Relaxed structures from a DFT study of F on O's site next to interstitial F in In2O3 (Ia-3)

They can include metastable forms and reference structures, such as a clean host or a free molecule. Learned potentials proposed many of the starting structures, and made any amorphous part.

A periodic cell (F2In64O95), relaxed in r2SCAN:
161
Lattice="-10.1569 0 10.1569 -10.1569 0 -10.1569 0 -10.1569 -10.1569" pbc="T T T"
In -10.528 -10.145 -17.79
O -8.992 -9.042 -16.741
O -11.848 -8.965 -16.533
In -10.271 -7.625 -15.654
In -7.576 -9.821 -15.255
F -10.818 -9.223 -14.291
F -8.692 -8.152 -14.208
O -13.671 -8.958 -14.119
O -11.25 -6.598 -14.058
O -6.276 -9.042 -13.655
In -12.652 -7.646 -12.726
In -10.48 -5.08 -12.698
In -7.477 -7.584 -12.584
O -8.923 -6.204 -11.714
O -11.371 -9.063 -11.648
O -8.604 -8.986 -11.392
O -14.116 -8.583 -11.359
O -3.974 -8.589 -11.371
O -11.264 -3.517 -11.351
O -6.13 -6.587 -11.313
O -11.706 -6.284 -11.287
In -10.152 -7.621 -10.499
In -2.536 -9.814 -10.177
In -12.687 -4.74 -10.159
In -12.721 -9.822 -10.136
In -7.614 -5.393 -10.133
In -15.236 -7.614 -9.818
In -5.08 -7.628 -9.805
In -10.167 -2.531 -9.808
O -6.683 -8.952 -9.07
O -3.535 -6.265 -9.057
O -16.818 -8.955 -9.028
O -1.12 -8.578 -9.014
O -9.042 -6.645 -8.961
O -13.66 -6.275 -9.046
O -8.596 -3.868 -9.026
O -14.114 -3.507 -8.96
O -11.738 -1.2 -9.04
O -11.264 -8.585 -8.942
O -3.91 -9.051 -8.63
O -14.046 -9.034 -8.582
O -16.431 -6.197 -8.584
O -6.286 -6.193 -8.574
O -11.357 -3.955 -8.576
O -8.969 -1.098 -8.577
In -2.579 -7.597 -7.678
In -15.58 -10.155 -7.624
In -17.79 -7.611 -7.606
In -12.691 -7.618 -7.621
In -7.622 -7.617 -7.614
In -14.89 -5.072 -7.62
In -9.819 -5.075 -7.61
In -4.749 -5.068 -7.613
In -12.701 -2.526 -7.599
In -7.634 -2.53 -7.609
O -11.351 -6.202 -6.652
O -1.235 -6.173 -6.681
O -8.957 -9.042 -6.648
O -16.431 -3.963 -6.643
O -6.287 -3.953 -6.646
O -14.029 -1.107 -6.634
O -16.355 -8.586 -6.273
O -6.189 -8.587 -6.29
O -14.123 -6.656 -6.285
O -3.98 -6.628 -6.283
O -9.047 -3.5 -6.261
O -11.728 -8.962 -6.193
O -18.77 -6.269 -6.205
O -8.589 -6.269 -6.192
O -13.663 -3.886 -6.194
O -3.515 -3.87 -6.19
O -11.265 -1.553 -6.243
O -6.645 -1.206 -6.191
In -10.154 -7.626 -5.423
In -15.221 -2.522 -5.423
In -5.073 -2.54 -5.422
In -7.61 -9.813 -5.081
In -12.695 -5.447 -5.089
In -2.549 -5.407 -5.076
In -17.776 -4.743 -5.077
In -7.618 -4.73 -5.074
In -12.615 -0.311 -5.025
In -15.23 -7.609 -4.735
In -5.07 -7.619 -4.741
In -10.177 -2.561 -4.715
O -13.675 -8.962 -3.974
O -6.642 -6.268 -3.965
O -11.735 -3.951 -3.961
O -1.568 -3.867 -3.964
O -9.027 -8.588 -3.886
O -11.264 -6.679 -3.881
O -16.766 -6.251 -3.941
O -16.35 -3.486 -3.884
O -6.198 -3.496 -3.88
O -14.114 -1.561 -3.874
O -3.96 -1.573 -3.883
O -8.615 -1.075 -3.923
O -6.27 -9.038 -3.516
O -14.029 -6.194 -3.508
O -3.869 -6.202 -3.507
O -19.107 -3.961 -3.505
O -8.955 -3.93 -3.5
O -11.375 -1.334 -3.401
In -15.565 -5.043 -2.557
In -9.809 -10.154 -2.548
In -12.697 -7.623 -2.546
In -7.61 -7.618 -2.546
In -10.504 -5.088 -2.541
In -5.414 -5.082 -2.539
In -12.75 -2.614 -2.524
In -17.775 -2.527 -2.538
In -7.608 -2.522 -2.543
In -2.531 -2.544 -2.54
In -9.927 -0.108 -2.464
In -14.888 -0.002 -2.536
In -4.724 -0.009 -2.545
O -11.357 -9.049 -1.596
O -8.954 -6.189 -1.581
O -3.874 -3.966 -1.571
O -16.443 -1.103 -1.563
O -6.272 -1.114 -1.571
O -14.053 -3.983 -1.537
O -6.196 -6.647 -1.198
O -11.276 -3.542 -1.173
O -19.206 -1.565 -1.192
O -9.03 -1.608 -1.169
O -8.583 -8.955 -1.125
O -11.733 -6.287 -1.117
O -16.812 -3.865 -1.112
O -6.644 -3.88 -1.119
O -13.687 -1.211 -1.095
O -3.504 -1.205 -1.121
In -10.153 -7.616 -0.366
In -15.249 -2.531 -0.326
In -5.074 -2.544 -0.342
In -7.615 -5.422 -0.001
In -12.688 -4.743 0.014
In -17.785 -0.336 0.002
In -7.623 -0.35 -0.011
In -10.165 -2.558 0.362
O -8.583 -3.885 1.123
O -11.73 -1.201 1.121
O -9.041 -6.653 1.191
O -14.124 -3.506 1.207
O -16.367 -1.565 1.208
O -6.195 -1.566 1.193
O -11.358 -3.963 1.588
O -8.961 -1.114 1.567
In -9.809 -5.075 2.542
In -12.7 -2.536 2.544
In -7.614 -2.539 2.542
In -10.5 -0.001 2.542
In -5.415 -0.007 2.539
O -14.043 -1.109 3.507
O -9.037 -3.502 3.885
O -11.274 -1.57 3.881
O -6.649 -1.194 3.957
In -12.693 -0.344 5.078
In -10.155 -2.538 5.422
O -8.586 -1.195 6.193
O -11.353 -1.115 6.646

A periodic cell (F2In64O95, charge +1, net moment 1 μB), relaxed in HSEsol:
161
Lattice="-10.0584 0 10.0584 -10.0584 0 -10.0584 0 -10.0584 -10.0584" pbc="T T T"
In -10.416 -10.049 -17.61
O -8.906 -8.965 -16.534
O -11.715 -8.836 -16.386
In -10.174 -7.574 -15.495
In -7.482 -9.749 -15.111
F -10.861 -9.547 -14.173
O -13.574 -8.856 -14.001
F -8.801 -8.261 -13.901
O -11.135 -6.61 -13.92
O -6.241 -8.949 -13.53
In -14.753 -10.054 -12.573
In -12.543 -7.576 -12.595
In -10.379 -5.041 -12.579
In -7.41 -7.5 -12.467
O -11.216 -8.963 -11.562
O -8.84 -6.143 -11.601
O -13.963 -8.517 -11.256
O -3.938 -8.502 -11.26
O -8.462 -8.861 -11.197
O -6.077 -6.523 -11.204
O -11.596 -6.222 -11.185
O -11.149 -3.487 -11.241
In -10.06 -7.527 -10.38
In -12.575 -9.741 -10.062
In -2.509 -9.719 -10.071
In -12.564 -4.698 -10.064
In -7.542 -5.339 -10.031
In -15.084 -7.55 -9.724
In -5.031 -7.55 -9.708
In -10.066 -2.507 -9.714
O -6.603 -8.86 -8.964
O -13.528 -6.224 -8.965
O -3.506 -6.194 -8.98
O -16.654 -8.869 -8.937
O -11.156 -8.51 -8.863
O -1.098 -8.5 -8.925
O -8.955 -6.57 -8.866
O -8.515 -3.826 -8.941
O -13.975 -3.486 -8.871
O -11.617 -1.189 -8.919
O -13.901 -8.961 -8.52
O -3.862 -8.955 -8.538
O -16.274 -6.143 -8.501
O -6.227 -6.13 -8.494
O -11.245 -3.92 -8.494
O -8.881 -1.083 -8.484
In -5.388 -10.051 -7.558
In -12.57 -7.552 -7.552
In -2.543 -7.492 -7.63
In -14.749 -5.034 -7.553
In -17.614 -7.54 -7.528
In -7.55 -7.534 -7.533
In -9.723 -5.027 -7.535
In -4.704 -5.014 -7.54
In -12.572 -2.528 -7.529
In -7.549 -2.509 -7.543
O -8.871 -8.947 -6.58
O -11.246 -6.14 -6.587
O -1.217 -6.107 -6.609
O -16.28 -3.939 -6.574
O -6.224 -3.917 -6.578
O -13.927 -1.113 -6.625
O -16.195 -8.511 -6.216
O -6.135 -8.505 -6.224
O -13.986 -6.59 -6.229
O -3.941 -6.562 -6.231
O -8.957 -3.461 -6.214
O -11.614 -8.873 -6.131
O -18.597 -6.241 -6.116
O -8.511 -6.203 -6.125
O -13.54 -3.846 -6.133
O -3.474 -3.833 -6.132
O -11.206 -1.521 -6.103
O -6.566 -1.205 -6.137
In -10.06 -7.548 -5.368
In -15.087 -2.514 -5.384
In -5.013 -2.52 -5.367
In -12.654 -0.234 -5.142
In -7.546 -9.719 -5.03
In -12.573 -5.388 -5.046
In -2.524 -5.366 -5.032
In -17.612 -4.701 -5.03
In -7.534 -4.685 -5.027
In -15.081 -7.538 -4.697
In -5.042 -7.524 -4.7
In -10.04 -2.534 -4.684
O -13.551 -8.869 -3.933
O -16.631 -6.211 -3.913
O -6.578 -6.206 -3.92
O -11.628 -3.867 -3.935
O -1.54 -3.861 -3.921
O -13.897 -1.524 -3.883
O -8.516 -1.079 -3.882
O -8.951 -8.503 -3.844
O -11.162 -6.586 -3.842
O -16.171 -3.452 -3.838
O -6.13 -3.469 -3.84
O -3.918 -1.555 -3.84
O -6.22 -8.954 -3.482
O -13.903 -6.123 -3.484
O -3.824 -6.139 -3.476
O -18.916 -3.929 -3.475
O -8.863 -3.892 -3.475
O -11.054 -1.488 -3.011
In -9.723 -10.054 -2.523
In -12.58 -7.537 -2.518
In -7.54 -7.544 -2.518
In -15.438 -5.012 -2.53
In -10.395 -5.03 -2.523
In -5.354 -5.035 -2.509
In -12.724 -2.651 -2.512
In -17.611 -2.501 -2.514
In -7.515 -2.509 -2.507
In -2.501 -2.524 -2.515
In -4.675 -0.005 -2.518
In -9.667 -0.008 -2.395
O -11.254 -8.95 -1.579
O -8.864 -6.12 -1.56
O -3.829 -3.927 -1.554
O -16.284 -1.095 -1.555
O -6.194 -1.1 -1.552
O -13.942 -3.98 -1.498
O -6.128 -6.59 -1.187
O -11.169 -3.471 -1.201
O -19.022 -1.54 -1.177
O -8.506 -8.864 -1.113
O -11.611 -6.204 -1.107
O -16.658 -3.825 -1.104
O -6.565 -3.847 -1.101
O -8.889 -1.577 -1.136
O -13.568 -1.215 -1.112
O -3.457 -1.193 -1.102
In -10.052 -7.537 -0.363
In -15.118 -2.509 -0.314
In -5.011 -2.52 -0.337
In -7.535 -5.373 0.003
In -12.561 -4.69 0.02
In -7.517 -0.358 0.022
In -17.616 -0.326 0
In -10.054 -2.521 0.348
O -8.503 -3.849 1.108
O -11.606 -1.193 1.098
O -8.952 -6.592 1.192
O -13.986 -3.465 1.197
O -6.126 -1.562 1.191
O -16.213 -1.542 1.192
O -11.242 -3.925 1.547
O -8.868 -1.106 1.566
In -9.712 -5.032 2.515
In -12.57 -2.509 2.516
In -7.544 -2.522 2.522
In -15.417 -0.002 2.502
In -10.396 0 2.519
O -13.899 -1.098 3.476
O -8.954 -3.486 3.845
O -11.16 -1.556 3.84
O -6.582 -1.188 3.926
In -12.57 -0.34 5.03
In -10.058 -2.52 5.367
O -8.511 -1.188 6.132
O -11.245 -1.114 6.578

A periodic cell (F2In64O95), relaxed in HSEsol:
161
Lattice="-10.0584 0 10.0584 -10.0584 0 -10.0584 0 -10.0584 -10.0584" pbc="T T T"
In -10.425 -10.047 -17.617
O -8.903 -8.954 -16.578
O -11.729 -8.878 -16.37
In -10.171 -7.549 -15.504
In -7.503 -9.727 -15.108
F -10.713 -9.125 -14.143
F -8.605 -8.069 -14.075
O -13.541 -8.87 -13.983
O -11.142 -6.531 -13.921
O -6.218 -8.956 -13.525
In -12.529 -7.573 -12.604
In -10.378 -5.031 -12.575
In -7.404 -7.511 -12.461
O -8.835 -6.143 -11.597
O -11.262 -8.976 -11.532
O -8.523 -8.898 -11.282
O -13.98 -8.502 -11.251
O -3.937 -8.508 -11.262
O -6.07 -6.522 -11.205
O -11.591 -6.225 -11.177
O -11.154 -3.485 -11.243
In -10.054 -7.547 -10.396
In -2.512 -9.72 -10.078
In -12.564 -4.695 -10.061
In -12.598 -9.727 -10.037
In -7.54 -5.34 -10.034
In -5.03 -7.553 -9.709
In -15.088 -7.54 -9.724
In -10.068 -2.507 -9.714
O -6.616 -8.863 -8.983
O -13.53 -6.216 -8.959
O -3.502 -6.206 -8.969
O -11.621 -1.19 -8.954
O -16.652 -8.866 -8.942
O -11.153 -8.504 -8.853
O -1.109 -8.498 -8.924
O -8.955 -6.579 -8.873
O -8.515 -3.829 -8.94
O -13.978 -3.476 -8.872
O -3.871 -8.964 -8.548
O -13.908 -8.948 -8.501
O -16.273 -6.136 -8.503
O -6.227 -6.132 -8.494
O -11.248 -3.918 -8.496
O -8.881 -1.087 -8.496
In -15.428 -10.057 -7.55
In -2.554 -7.524 -7.602
In -17.617 -7.537 -7.533
In -12.568 -7.544 -7.547
In -7.548 -7.543 -7.54
In -14.746 -5.024 -7.547
In -9.724 -5.026 -7.536
In -4.704 -5.019 -7.539
In -12.578 -2.502 -7.526
In -7.559 -2.506 -7.535
O -8.868 -8.955 -6.581
O -11.243 -6.141 -6.586
O -1.224 -6.112 -6.615
O -16.273 -3.925 -6.576
O -6.227 -3.916 -6.58
O -13.892 -1.097 -6.568
O -16.195 -8.505 -6.215
O -6.128 -8.506 -6.231
O -13.986 -6.589 -6.226
O -3.943 -6.562 -6.224
O -8.96 -3.469 -6.202
O -11.156 -1.537 -6.185
O -11.612 -8.874 -6.131
O -18.589 -6.209 -6.146
O -8.508 -6.21 -6.131
O -13.533 -3.847 -6.133
O -3.483 -3.831 -6.129
O -6.578 -1.196 -6.13
In -10.055 -7.552 -5.37
In -15.074 -2.498 -5.37
In -5.024 -2.516 -5.369
In -7.536 -9.718 -5.031
In -12.572 -5.393 -5.039
In -2.525 -5.353 -5.027
In -17.603 -4.698 -5.028
In -7.544 -4.685 -5.025
In -12.495 -0.309 -4.978
In -15.082 -7.536 -4.69
In -5.021 -7.545 -4.696
In -10.078 -2.535 -4.67
O -13.545 -8.874 -3.936
O -16.6 -6.192 -3.903
O -6.575 -6.209 -3.928
O -11.619 -3.911 -3.922
O -1.55 -3.827 -3.927
O -8.533 -1.066 -3.884
O -8.941 -8.507 -3.847
O -11.153 -6.611 -3.841
O -16.191 -3.455 -3.845
O -6.137 -3.465 -3.841
O -3.922 -1.556 -3.843
O -13.979 -1.544 -3.835
O -6.211 -8.951 -3.484
O -13.891 -6.133 -3.476
O -3.831 -6.141 -3.475
O -18.92 -3.924 -3.473
O -8.867 -3.892 -3.469
O -11.267 -1.317 -3.375
In -9.715 -10.056 -2.523
In -12.574 -7.549 -2.521
In -7.536 -7.544 -2.522
In -15.413 -4.995 -2.532
In -10.402 -5.038 -2.516
In -5.36 -5.033 -2.515
In -12.626 -2.588 -2.499
In -17.602 -2.503 -2.514
In -7.534 -2.498 -2.518
In -2.506 -2.519 -2.515
In -14.745 -0.002 -2.512
In -4.679 -0.009 -2.52
In -9.833 -0.11 -2.438
O -11.249 -8.962 -1.578
O -8.866 -6.127 -1.564
O -3.835 -3.929 -1.553
O -6.213 -1.102 -1.554
O -13.915 -3.945 -1.52
O -16.285 -1.092 -1.546
O -6.135 -6.58 -1.188
O -11.166 -3.508 -1.163
O -8.943 -1.592 -1.158
O -19.02 -1.548 -1.182
O -8.502 -8.867 -1.113
O -11.617 -6.227 -1.105
O -16.647 -3.826 -1.1
O -6.577 -3.841 -1.107
O -13.557 -1.201 -1.083
O -3.473 -1.195 -1.109
In -10.055 -7.542 -0.361
In -15.101 -2.507 -0.322
In -5.024 -2.52 -0.338
In -7.541 -5.369 -0.001
In -12.565 -4.697 0.014
In -17.612 -0.332 0.002
In -7.549 -0.346 -0.01
In -10.066 -2.534 0.359
O -8.501 -3.846 1.111
O -11.614 -1.191 1.11
O -8.954 -6.587 1.181
O -13.988 -3.475 1.197
O -16.207 -1.547 1.198
O -6.134 -1.549 1.183
O -11.25 -3.926 1.571
O -8.872 -1.103 1.55
In -9.714 -5.026 2.517
In -12.577 -2.511 2.519
In -7.54 -2.514 2.518
In -10.397 -0.001 2.518
In -5.362 -0.008 2.514
O -13.905 -1.097 3.476
O -8.95 -3.47 3.846
O -11.164 -1.553 3.842
O -6.582 -1.184 3.92
In -12.57 -0.34 5.029
In -10.056 -2.513 5.369
O -8.505 -1.185 6.132
O -11.245 -1.103 6.579
